Relaxed structures: Pbam Ru5Si3(100) on Fm-3m Cu(110)

2 cells of Ru5Si3(100) on 9 of Cu(110), with [001] along [3-3-2]; the film is strained by +4.9% and −1.6% in the plane and −1.4% along its normal. The learned potential PET-MAD placed the film on the substrate, for up to three pairs of terminations. DFT then relaxed up to 6 Å on each side of the interface, with the rest of the substrate held and the rest of the film rigid, and the same atoms of each slab alone.

The interface (90 Cu, 50 Ru and 30 Si atoms), relaxed in r2SCAN+rVV10:
170
Lattice="7.5718 3.5694 0 -7.5718 7.1388 0 0 0 38.4" pbc="T T F"
Cu -1.258 1.783 7.112
Cu 1.266 1.783 7.112
Cu -3.782 5.352 7.112
Cu -1.258 5.352 7.112
Cu 1.265 5.352 7.112
Cu 3.789 5.352 7.112
Cu -3.782 8.921 7.112
Cu -1.258 8.921 7.112
Cu 1.265 8.921 7.112
Cu -2.52 3.568 8.247
Cu 0.004 3.568 8.247
Cu 2.528 3.568 8.247
Cu 5.052 3.568 8.247
Cu -7.568 7.137 8.247
Cu -5.044 7.137 8.247
Cu -2.52 7.137 8.247
Cu 0.004 7.137 8.247
Cu 2.528 7.137 8.247
Cu -1.257 1.785 9.545
Cu 1.267 1.785 9.545
Cu -3.781 5.354 9.545
Cu -1.257 5.354 9.545
Cu 1.267 5.354 9.545
Cu 3.791 5.354 9.545
Cu -3.781 8.924 9.545
Cu -1.257 8.924 9.545
Cu 1.267 8.924 9.545
Cu 0.001 0 10.78
Cu -2.523 3.569 10.78
Cu 0.001 3.569 10.78
Cu 2.525 3.569 10.78
Cu 5.049 3.569 10.78
Cu -5.047 7.139 10.78
Cu -2.523 7.139 10.78
Cu 0.001 7.139 10.78
Cu 2.525 7.139 10.78
Cu -1.262 1.785 12.018
Cu 1.262 1.785 12.018
Cu 3.786 1.785 12.018
Cu -3.786 5.354 12.018
Cu -1.262 5.354 12.018
Cu 1.262 5.354 12.018
Cu 3.786 5.354 12.018
Cu -1.262 8.924 12.018
Cu 1.262 8.924 12.018
Cu 0.007 0.003 13.26
Cu -2.536 3.564 13.265
Cu 0.017 3.567 13.275
Cu 2.525 3.569 13.316
Cu 5.04 3.576 13.26
Cu -5.043 7.139 13.294
Cu -2.531 7.138 13.28
Cu -0.002 7.14 13.308
Cu 2.511 7.137 13.28
Cu -1.25 1.799 14.476
Cu -3.808 5.342 14.527
Cu -1.261 5.335 14.501
Cu -1.266 8.917 14.512
Cu 1.311 1.773 14.566
Cu 3.798 1.795 14.575
Cu 1.244 5.363 14.554
Cu 3.74 5.361 14.565
Cu 1.25 8.929 14.555
Cu 0.004 0.025 15.724
Cu -2.574 3.504 15.745
Cu 5.035 3.639 15.714
Cu 0.095 3.49 15.768
Cu -2.545 7.092 15.787
Cu 2.462 7.146 15.804
Cu -5.017 7.171 15.838
Cu 2.554 3.598 15.898
Cu -0.041 7.16 15.924
Cu -1.267 1.846 16.946
Cu -1.235 5.1 16.887
Cu -1.373 8.936 16.95
Cu -3.755 5.232 17.017
Cu 1.207 5.373 17.049
Cu 3.777 1.847 17.121
Cu 1.308 9.079 17.074
Cu 1.306 1.728 17.259
Cu 3.72 5.547 17.284
Cu 7.406 3.554 18.114
Cu 5.033 3.655 18.085
Cu -2.049 6.734 18.155
Cu -0.161 3.591 18.324
Cu 2.271 7.275 18.321
Cu -4.479 7.101 18.387
Cu 2.262 3.714 18.451
Cu -0.161 8.142 18.798
Cu -2.178 2.375 19.159
Ru 0.43 5.85 19.448
Ru -3.248 4.757 19.471
Si 0.178 1.742 19.728
Ru -2.607 8.408 19.742
Ru -6.198 6.213 19.843
Si 3.92 3.375 19.956
Ru 3.059 5.591 20.259
Ru 2.405 1.633 20.475
Ru 6.322 3.512 20.478
Si -1.693 6.288 20.626
Ru -0.846 4 20.787
Si 2.156 7.759 20.761
Si 1.583 3.728 21.309
Ru -0.345 8.175 21.411
Si 5.358 5.413 21.513
Ru -4.025 6.442 21.452
Ru -3.206 3.913 22.075
Ru 0.89 5.842 22.074
Ru 0.126 1.851 22.21
Si -6.462 6.706 22.156
Si -2.686 8.421 22.188
Ru 3.876 3.628 22.253
Ru -1.698 6.159 23.031
Ru 2.61 1.292 23.11
Ru 6.419 3.056 23.093
Ru 1.99 8.126 23.132
Si 2.993 5.805 23.243
Si -0.794 3.944 23.253
Ru 1.591 3.745 23.912
Ru 5.39 5.527 23.936
Si -4.022 6.42 23.926
Si -0.328 8.151 23.924
Si 0.22 1.648 24.646
Si 3.985 3.426 24.694
Ru -3.212 4.374 24.73
Ru 0.574 6.158 24.73
Ru -6.383 6.486 24.765
Ru -2.597 8.27 24.765
Ru -0.701 3.809 25.642
Ru 3.085 5.594 25.642
Ru 2.464 1.695 25.677
Ru 6.25 3.48 25.677
Si -1.668 6.102 25.791
Si 2.118 7.887 25.791
Si 1.61 3.703 26.489
Si 5.396 5.487 26.489
Ru -4.073 6.377 26.493
Ru -0.287 8.162 26.493
Si -6.461 6.642 27.213
Si -2.675 8.427 27.213
Ru 0.16 1.767 27.288
Ru 3.946 3.552 27.288
Ru -3.043 3.943 27.318
Ru 0.743 5.727 27.318
Si -0.782 3.969 28.276
Si 3.004 5.753 28.276
Ru -1.779 6.301 28.262
Ru 2.007 8.085 28.262
Ru -4.909 8.391 28.265
Ru -1.123 10.175 28.265
Ru 1.631 3.687 28.917
Ru 5.417 5.471 28.917
Si -4.08 6.287 28.972
Si -0.295 8.072 28.972
Si 0.186 1.56 29.671
Si 3.972 3.344 29.671
Ru -3.147 4.26 29.951
Ru 0.639 6.045 29.951
Ru -6.457 6.521 30.023
Ru -2.671 8.306 30.023
Ru -0.583 3.67 30.647
Ru 3.203 5.455 30.647
Ru 2.337 1.697 30.806
Ru 6.123 3.482 30.806
Si -1.67 6.064 30.795
Si 2.116 7.848 30.795
Ru -4.128 6.516 31.271
Ru -0.342 8.301 31.271
Si -2.156 2.127 31.369
Si 1.63 3.912 31.369

The strained slab of Pbam Ru5Si3(100) alone (50 Ru and 30 Si atoms), relaxed in r2SCAN+rVV10:
80
Lattice="7.5718 3.5694 0 -7.5718 7.1388 0 0 0 25.6" pbc="T T F"
Ru -3.21 4.683 6.961
Ru 0.576 6.467 6.961
Si 0.056 1.862 7.057
Si 3.842 3.647 7.057
Ru -6.428 6.636 7.177
Ru -2.643 8.421 7.177
Ru 2.456 1.643 7.769
Ru 6.242 3.428 7.769
Si -1.662 6.315 7.847
Si 2.124 8.1 7.847
Ru -0.812 3.937 7.968
Ru 2.974 5.722 7.968
Si 1.579 3.655 8.657
Si 5.365 5.44 8.657
Ru -4.056 6.42 8.754
Ru -0.27 8.205 8.754
Ru -3.088 3.974 9.39
Ru 0.698 5.759 9.39
Ru 0.122 1.785 9.499
Ru 3.908 3.57 9.499
Si -6.442 6.63 9.497
Si -2.656 8.415 9.497
Ru -1.753 6.241 10.329
Ru 2.033 8.026 10.329
Ru 2.615 1.291 10.385
Ru 6.401 3.076 10.385
Si -0.802 3.941 10.461
Si 2.984 5.726 10.461
Ru 1.578 3.752 11.18
Ru 5.363 5.536 11.18
Si -4.078 6.411 11.236
Si -0.293 8.196 11.236
Si 0.196 1.651 11.942
Si 3.982 3.436 11.942
Ru -3.219 4.376 12.004
Ru 0.567 6.161 12.004
Ru -6.39 6.488 12.04
Ru -2.604 8.273 12.04
Ru -0.708 3.811 12.916
Ru 3.078 5.596 12.916
Ru 2.457 1.698 12.952
Ru 6.243 3.483 12.952
Si -1.675 6.105 13.066
Si 2.111 7.889 13.066
Si 1.603 3.705 13.763
Si 5.389 5.49 13.763
Ru -4.08 6.379 13.767
Ru -0.295 8.164 13.767
Si -6.469 6.644 14.488
Si -2.683 8.429 14.488
Ru 0.153 1.77 14.562
Ru 3.939 3.554 14.562
Ru -3.05 3.945 14.592
Ru 0.736 5.73 14.592
Ru 2.656 1.254 15.539
Ru 6.442 3.039 15.539
Si -0.79 3.971 15.55
Si 2.996 5.756 15.55
Ru -1.786 6.303 15.537
Ru 2 8.088 15.537
Ru 1.623 3.689 16.192
Ru 5.409 5.474 16.192
Si -4.088 6.289 16.246
Si -0.302 8.074 16.246
Si 0.178 1.562 16.945
Si 3.964 3.347 16.945
Ru -3.155 4.263 17.225
Ru 0.631 6.047 17.225
Ru -6.465 6.524 17.298
Ru -2.679 8.308 17.298
Ru -0.59 3.672 17.921
Ru 3.196 5.457 17.921
Ru 2.33 1.699 18.08
Ru 6.115 3.484 18.08
Si -1.677 6.066 18.07
Si 2.108 7.851 18.07
Ru -4.135 6.519 18.546
Ru -0.349 8.304 18.546
Si -2.164 2.13 18.644
Si 1.622 3.915 18.644

The interface (90 Cu, 50 Ru and 30 Si atoms), relaxed in r2SCAN+rVV10:
170
Lattice="7.5718 3.5694 0 -7.5718 7.1388 0 0 0 38.4" pbc="T T F"
Cu -1.258 1.783 7.103
Cu 1.266 1.783 7.103
Cu -3.782 5.352 7.103
Cu -1.258 5.352 7.103
Cu 1.265 5.352 7.103
Cu 3.789 5.352 7.103
Cu -3.782 8.921 7.103
Cu -1.258 8.921 7.103
Cu 1.265 8.921 7.103
Cu -2.52 3.568 8.238
Cu 0.004 3.568 8.238
Cu 2.528 3.568 8.238
Cu 5.052 3.568 8.238
Cu -7.568 7.137 8.238
Cu -5.044 7.137 8.238
Cu -2.52 7.137 8.238
Cu 0.004 7.137 8.238
Cu 2.528 7.137 8.238
Cu -1.257 1.785 9.535
Cu 1.267 1.785 9.535
Cu -3.781 5.354 9.535
Cu -1.257 5.354 9.535
Cu 1.267 5.354 9.535
Cu 3.791 5.354 9.535
Cu -3.781 8.924 9.535
Cu -1.257 8.924 9.535
Cu 1.267 8.924 9.535
Cu 0.001 0 10.77
Cu -2.523 3.569 10.77
Cu 0.001 3.569 10.77
Cu 2.525 3.569 10.77
Cu 5.049 3.569 10.77
Cu -5.047 7.139 10.77
Cu -2.523 7.139 10.77
Cu 0.001 7.139 10.77
Cu 2.525 7.139 10.77
Cu -1.262 1.785 12.008
Cu 1.262 1.785 12.008
Cu 3.786 1.785 12.008
Cu -3.786 5.354 12.008
Cu -1.262 5.354 12.008
Cu 1.262 5.354 12.008
Cu 3.786 5.354 12.008
Cu -1.262 8.924 12.008
Cu 1.262 8.924 12.008
Cu -0.002 0.007 13.268
Cu -2.523 3.562 13.273
Cu -0.003 3.571 13.286
Cu 2.518 3.581 13.274
Cu 5.05 3.584 13.277
Cu -5.05 7.137 13.253
Cu -2.529 7.124 13.263
Cu -0.008 7.124 13.297
Cu 2.516 7.124 13.268
Cu 1.261 1.789 14.527
Cu 3.794 1.799 14.5
Cu -3.797 5.322 14.513
Cu -1.262 5.343 14.547
Cu 3.773 5.363 14.54
Cu -1.269 8.914 14.504
Cu 1.254 8.911 14.498
Cu -1.264 1.792 14.554
Cu 1.238 5.355 14.562
Cu -5.035 7.148 15.705
Cu -2.529 7.095 15.738
Cu -0.015 3.547 15.821
Cu -2.521 3.557 15.795
Cu 2.516 3.565 15.785
Cu 5.014 3.617 15.794
Cu 7.535 3.572 15.764
Cu 2.505 7.108 15.795
Cu 0.014 7.158 15.907
Cu 1.301 8.995 16.939
Cu 1.193 1.74 17.033
Cu -3.809 5.318 17.017
Cu -1.186 5.375 17.049
Cu -3.778 8.876 16.98
Cu -1.376 8.92 16.953
Cu 1.236 5.257 17.118
Cu 3.763 5.402 17.119
Cu -1.275 1.801 17.159
Cu -2.451 7.024 18.215
Cu -5.106 7.188 18.18
Cu 2.541 3.329 18.273
Cu 4.985 3.65 18.279
Cu -2.385 3.743 18.28
Cu 2.309 7.096 18.266
Cu -0.166 10.523 18.253
Cu 0.021 3.471 18.45
Cu 0.01 8.051 18.674
Si 1.611 4.983 19.481
Ru -4.172 5.385 19.63
Ru -0.501 5.851 19.599
Ru -3.567 8.821 19.62
Ru 1.012 1.405 19.741
Si 4.051 6.721 20.103
Ru -1.365 2.044 20.235
Si 1.16 9.532 20.208
Si 5.734 3.303 20.456
Ru 3.556 4.425 20.643
Si -2.66 6.907 20.63
Ru 1.827 6.862 20.96
Ru -1.901 4.651 21.146
Ru -0.775 8.318 21.087
Si 2.313 2.466 21.241
Ru -4.934 7.26 21.585
Ru 0.852 4.25 21.746
Ru -0.023 0.153 22.018
Si -4.103 4.975 22.143
Ru 4.473 2.169 22.189
Si -0.125 6.355 22.398
Ru 4.38 6.285 22.471
Si -0.683 2.386 22.604
Si 3.168 4.061 23.044
Ru -2.522 6.752 23.001
Ru 1.21 8.639 23.027
Ru 1.632 2.18 23.63
Ru -1.347 4.411 23.685
Ru 2.073 6.07 23.675
Si -1.134 8.923 23.693
Ru 5.469 4.128 23.892
Si -4.907 7.043 23.916
Ru -3.97 4.801 24.574
Ru -0.267 6.75 24.734
Ru -7.174 7.026 24.72
Ru -3.388 8.811 24.72
Si 0.741 4.402 24.833
Si 4.527 6.187 24.833
Ru -0.64 2.343 25.532
Ru 3.146 4.128 25.532
Si -2.535 6.802 25.533
Si 1.25 8.587 25.533
Si 1.76 2.072 26.236
Si 5.546 3.857 26.236
Ru -1.676 4.804 26.35
Ru 2.11 6.589 26.35
Ru -4.847 6.916 26.385
Ru -1.061 8.701 26.385
Ru 0.819 4.303 27.205
Ru 4.605 6.088 27.205
Ru 0.209 0.303 27.309
Ru 3.995 2.088 27.309
Si -3.94 4.784 27.278
Si -0.154 6.569 27.278
Si -0.669 2.329 28.051
Si 3.117 4.113 28.051
Ru -2.53 6.82 28.113
Ru 1.256 8.605 28.113
Ru 1.635 2.244 28.8
Ru 5.421 4.029 28.8
Si -4.942 7.125 28.849
Si -1.156 8.91 28.849
Ru -1.406 4.335 28.916
Ru 2.38 6.12 28.916
Ru -3.886 4.714 29.647
Ru -0.1 6.499 29.647
Ru -7.214 7.129 29.942
Ru -3.428 8.914 29.942
Ru -0.716 2.304 30.534
Ru 3.07 4.089 30.534
Si -2.456 6.759 30.515
Si 1.33 8.544 30.515
Si 0.647 4.427 30.595
Si 4.433 6.212 30.595
Si 1.839 1.761 31.068
Si 5.624 3.545 31.068
Ru -4.713 6.7 31.241
Ru -0.928 8.484 31.241
Ru -1.699 4.755 31.398
Ru 2.087 6.54 31.398

The strained slab of Pbam Ru5Si3(100) alone (50 Ru and 30 Si atoms), relaxed in r2SCAN+rVV10:
80
Lattice="7.5718 3.5694 0 -7.5718 7.1388 0 0 0 25.6" pbc="T T F"
Si 1.521 4.704 6.909
Ru 3.325 1.632 6.971
Ru -4.206 5.363 7.007
Ru -6.828 7.185 6.964
Si -3.256 3.146 7.344
Ru -0.294 6.228 7.378
Si 5.86 3.511 7.585
Si -2.768 7.058 7.713
Si 1.207 8.633 7.755
Ru -1.048 2.24 7.868
Ru 3.636 4.378 7.853
Si 1.365 2.015 8.199
Ru -1.782 4.72 8.391
Ru 2.168 6.573 8.405
Ru -1.044 8.579 8.411
Ru -5.008 7.133 8.899
Ru 0.914 4.168 9.162
Ru 4.074 2.141 9.343
Ru 0.002 0.189 9.434
Si -4.062 4.935 9.405
Si -0.07 6.41 9.714
Ru 4.473 6.285 9.784
Ru -2.544 6.798 10.219
Si -0.688 2.286 10.257
Si 3.163 4.085 10.261
Ru 1.175 8.552 10.265
Si -1.229 8.949 10.824
Ru 1.66 2.134 10.971
Ru -1.342 4.472 10.963
Ru 2.094 6.066 10.999
Ru 5.419 4.046 11.182
Si -4.898 7.011 11.229
Ru -3.977 4.798 11.843
Ru -0.294 6.771 12.028
Ru -7.194 7.008 12.007
Ru -3.408 8.793 12.007
Si 0.721 4.384 12.12
Si 4.507 6.168 12.12
Ru -0.66 2.325 12.819
Ru 3.126 4.109 12.819
Si -2.555 6.784 12.82
Si 1.231 8.569 12.82
Si 1.74 2.054 13.524
Si 5.526 3.838 13.524
Ru -1.696 4.786 13.638
Ru 2.09 6.571 13.638
Ru -4.867 6.898 13.673
Ru -1.081 8.683 13.673
Ru 0.8 4.285 14.492
Ru 4.586 6.069 14.492
Ru 0.189 0.285 14.597
Ru 3.975 2.07 14.597
Si -3.96 4.766 14.565
Si -0.174 6.551 14.565
Si -0.688 2.31 15.338
Si 3.098 4.095 15.338
Ru -2.55 6.802 15.401
Ru 1.236 8.586 15.401
Ru 1.615 2.226 16.087
Ru 5.401 4.01 16.087
Si -4.961 7.107 16.137
Si -1.176 8.891 16.137
Ru -1.426 4.317 16.203
Ru 2.36 6.101 16.203
Ru -3.906 4.696 16.934
Ru -0.12 6.48 16.934
Ru -7.233 7.111 17.23
Ru -3.447 8.896 17.23
Ru -0.736 2.286 17.821
Ru 3.05 4.071 17.821
Si -2.476 6.741 17.803
Si 1.31 8.526 17.803
Si 0.627 4.409 17.883
Si 4.413 6.194 17.883
Si 1.819 1.743 18.356
Si 5.605 3.527 18.356
Ru -4.733 6.681 18.529
Ru -0.947 8.466 18.529
Ru -1.719 4.737 18.685
Ru 2.067 6.522 18.685

The interface (90 Cu, 50 Ru and 30 Si atoms), relaxed in r2SCAN+rVV10:
170
Lattice="7.5718 3.5694 0 -7.5718 7.1388 0 0 0 38.4" pbc="T T F"
Cu -1.258 1.783 7.08
Cu 1.266 1.783 7.08
Cu -3.782 5.352 7.08
Cu -1.258 5.352 7.08
Cu 1.265 5.352 7.08
Cu 3.789 5.352 7.08
Cu -3.782 8.921 7.08
Cu -1.258 8.921 7.08
Cu 1.265 8.921 7.08
Cu -2.52 3.568 8.215
Cu 0.004 3.568 8.215
Cu 2.528 3.568 8.215
Cu 5.052 3.568 8.215
Cu -7.568 7.137 8.215
Cu -5.044 7.137 8.215
Cu -2.52 7.137 8.215
Cu 0.004 7.137 8.215
Cu 2.528 7.137 8.215
Cu -1.257 1.785 9.512
Cu 1.267 1.785 9.512
Cu -3.781 5.354 9.512
Cu -1.257 5.354 9.512
Cu 1.267 5.354 9.512
Cu 3.791 5.354 9.512
Cu -3.781 8.924 9.512
Cu -1.257 8.924 9.512
Cu 1.267 8.924 9.512
Cu 0.001 0 10.747
Cu -2.523 3.569 10.747
Cu 0.001 3.569 10.747
Cu 2.525 3.569 10.747
Cu 5.049 3.569 10.747
Cu -5.047 7.139 10.747
Cu -2.523 7.139 10.747
Cu 0.001 7.139 10.747
Cu 2.525 7.139 10.747
Cu -1.262 1.785 11.986
Cu 1.262 1.785 11.986
Cu 3.786 1.785 11.986
Cu -3.786 5.354 11.986
Cu -1.262 5.354 11.986
Cu 1.262 5.354 11.986
Cu 3.786 5.354 11.986
Cu -1.262 8.924 11.986
Cu 1.262 8.924 11.986
Cu -2.502 3.57 13.238
Cu 2.514 3.575 13.21
Cu 5.045 3.562 13.235
Cu 2.531 7.13 13.219
Cu 0.001 10.698 13.227
Cu -0.016 3.581 13.319
Cu -5.039 7.135 13.262
Cu -2.513 7.15 13.27
Cu -0.011 7.135 13.262
Cu 1.262 1.772 14.443
Cu 3.811 5.333 14.449
Cu -3.748 5.375 14.462
Cu 1.225 5.386 14.528
Cu -3.817 8.895 14.525
Cu -1.275 8.947 14.502
Cu 1.299 8.914 14.458
Cu -1.21 1.728 14.581
Cu -1.272 5.382 14.626
Cu 2.498 3.614 15.639
Cu -2.432 3.461 15.676
Cu 4.994 3.517 15.728
Cu 2.639 7.126 15.661
Cu 0.045 10.638 15.724
Cu -2.499 7.248 15.845
Cu -0.055 7.252 15.774
Cu -4.982 7.061 15.914
Cu -0.026 3.668 16.02
Cu 1.277 1.798 16.792
Cu -3.476 5.238 16.873
Cu 1.388 8.748 16.917
Cu 3.83 5.3 16.974
Cu 1.262 5.671 17.038
Cu 3.732 1.84 17.103
Cu -1.297 9.168 17.197
Cu -1.112 5.597 17.286
Cu 6.192 4.713 17.445
Cu 2.029 3.683 17.944
Cu -1.979 3.451 18.012
Cu -6.815 7.119 18.074
Cu 2.803 7.14 18.163
Cu -2.565 7.228 18.396
Cu -0.049 7.611 18.557
Cu -4.699 6.1 18.658
Cu 0.12 2.38 18.843
Cu 4.22 3.639 18.75
Ru 2.655 1.479 19.489
Si 1.189 5.936 19.542
Ru 6.487 3.127 19.645
Si -3.206 4.388 19.701
Ru -2.109 2.02 20.131
Ru -1.137 5.455 20.126
Ru 1.593 3.798 20.335
Si -6.3 6.524 20.292
Si -2.636 8.559 20.313
Ru 2.159 7.887 20.59
Ru -3.694 6.507 21.064
Ru -0.45 7.977 21.13
Ru 0.385 1.389 21.209
Si 3.213 5.662 21.255
Ru 4.103 3.44 21.35
Si -0.559 3.571 21.483
Si 2.696 1.278 21.997
Ru -2.962 3.974 22.052
Ru 0.884 5.792 22.11
Si -1.03 10.184 22.082
Si -1.563 6.113 22.555
Ru -6.233 6.383 22.731
Ru 5.712 5.174 22.808
Ru 1.797 3.307 22.855
Ru -2.59 8.445 22.892
Si 2.26 7.725 22.962
Ru 3.189 5.596 23.707
Ru -3.718 6.042 23.731
Ru -0.664 3.918 23.808
Ru -0.119 7.76 23.763
Si 0.325 1.598 23.851
Si 4.124 3.358 23.909
Ru 6.588 3.12 24.563
Si -2.972 3.985 24.623
Si 0.866 5.787 24.61
Ru -4.892 8.396 24.566
Si -6.215 6.365 25.286
Si -2.429 8.149 25.286
Ru 1.706 3.743 25.4
Ru 5.492 5.528 25.4
Ru -1.465 5.855 25.435
Ru 2.321 7.64 25.435
Ru 0.432 1.393 26.312
Ru 4.218 3.178 26.312
Ru -3.975 6.419 26.348
Ru -0.189 8.204 26.348
Si -0.536 3.687 26.461
Si 3.25 5.472 26.461
Si 2.746 1.309 27.112
Si 6.532 3.093 27.112
Ru -2.95 3.986 27.165
Ru 0.836 5.771 27.165
Si -1.547 5.996 27.895
Si 2.239 7.781 27.895
Ru 1.875 3.328 27.959
Ru 5.661 5.113 27.959
Ru -6.277 6.482 27.994
Ru -2.491 8.267 27.994
Ru -0.623 3.841 28.825
Ru 3.163 5.626 28.825
Si 0.365 1.524 28.896
Si 4.151 3.308 28.896
Ru -3.794 5.99 28.956
Ru -0.008 7.775 28.956
Ru 2.743 1.304 29.592
Ru 6.529 3.089 29.592
Si -2.928 3.915 29.713
Si 0.858 5.7 29.713
Si -6.191 6.429 30.444
Si -2.405 8.214 30.444
Ru 1.711 3.645 30.544
Ru 5.497 5.43 30.544
Ru -1.49 5.888 30.465
Ru 2.296 7.672 30.465
Ru 0.444 1.373 31.186
Ru 4.23 3.158 31.186
Si -0.628 3.713 31.273
Si 3.158 5.498 31.273
Ru -4.016 6.705 31.405
Ru -0.23 8.49 31.405

The strained slab of Pbam Ru5Si3(100) alone (50 Ru and 30 Si atoms), relaxed in r2SCAN+rVV10:
80
Lattice="7.5718 3.5694 0 -7.5718 7.1388 0 0 0 25.6" pbc="T T F"
Ru 6.644 3.159 6.925
Ru 2.712 1.674 7.009
Si -3.195 4.079 6.964
Si 0.943 6.154 6.959
Si -6.049 6.667 7.316
Ru 1.504 3.834 7.452
Ru -1.267 5.449 7.534
Ru 5.461 5.478 7.479
Si -2.557 8.448 7.501
Ru 2.176 7.964 7.791
Ru 0.386 1.392 8.338
Ru -3.701 6.428 8.276
Ru -0.419 7.93 8.324
Si 3.153 5.657 8.355
Ru 4.075 3.44 8.592
Si -0.565 3.54 8.677
Ru -3.005 3.934 9.33
Si -4.87 8.335 9.319
Si -1.064 10.167 9.26
Ru 0.889 5.777 9.375
Si -1.568 6.071 9.872
Ru 1.77 3.32 10.012
Ru 5.762 5.193 10.026
Ru -6.302 6.446 9.958
Si 2.243 7.778 10.15
Ru -2.584 8.428 10.091
Ru 3.199 5.565 10.867
Ru -3.751 6.038 10.945
Ru -0.668 3.931 11.011
Ru -0.102 7.764 10.963
Si 0.348 1.602 11.081
Si 4.109 3.353 11.114
Ru 2.695 1.291 11.794
Ru 6.559 3.115 11.773
Si -2.984 3.986 11.852
Si 0.881 5.8 11.86
Si -6.224 6.362 12.495
Si -2.438 8.146 12.495
Ru 1.698 3.74 12.609
Ru 5.484 5.525 12.609
Ru -1.474 5.852 12.644
Ru 2.312 7.637 12.644
Ru 0.423 1.391 13.521
Ru 4.209 3.175 13.521
Ru -3.984 6.416 13.557
Ru -0.198 8.2 13.557
Si -0.545 3.684 13.67
Si 3.241 5.469 13.67
Si 2.737 1.306 14.321
Si 6.523 3.09 14.321
Ru -2.959 3.983 14.375
Ru 0.827 5.768 14.375
Si -1.556 5.994 15.104
Si 2.23 7.778 15.104
Ru 1.866 3.325 15.168
Ru 5.652 5.11 15.168
Ru -6.285 6.479 15.203
Ru -2.5 8.264 15.203
Ru -0.632 3.838 16.035
Ru 3.154 5.623 16.035
Si 0.356 1.521 16.105
Si 4.142 3.305 16.105
Ru -3.803 5.987 16.165
Ru -0.017 7.772 16.165
Ru 2.734 1.301 16.801
Ru 6.52 3.086 16.801
Si -2.936 3.912 16.923
Si 0.849 5.697 16.923
Ru -1.499 5.885 17.674
Si -6.2 6.426 17.653
Ru 2.287 7.669 17.674
Si -2.414 8.211 17.653
Ru 1.702 3.642 17.753
Ru 5.488 5.427 17.753
Ru 0.435 1.37 18.395
Ru 4.221 3.155 18.395
Si -0.637 3.711 18.482
Si 3.149 5.495 18.482
Ru -4.025 6.702 18.614
Ru -0.239 8.487 18.614
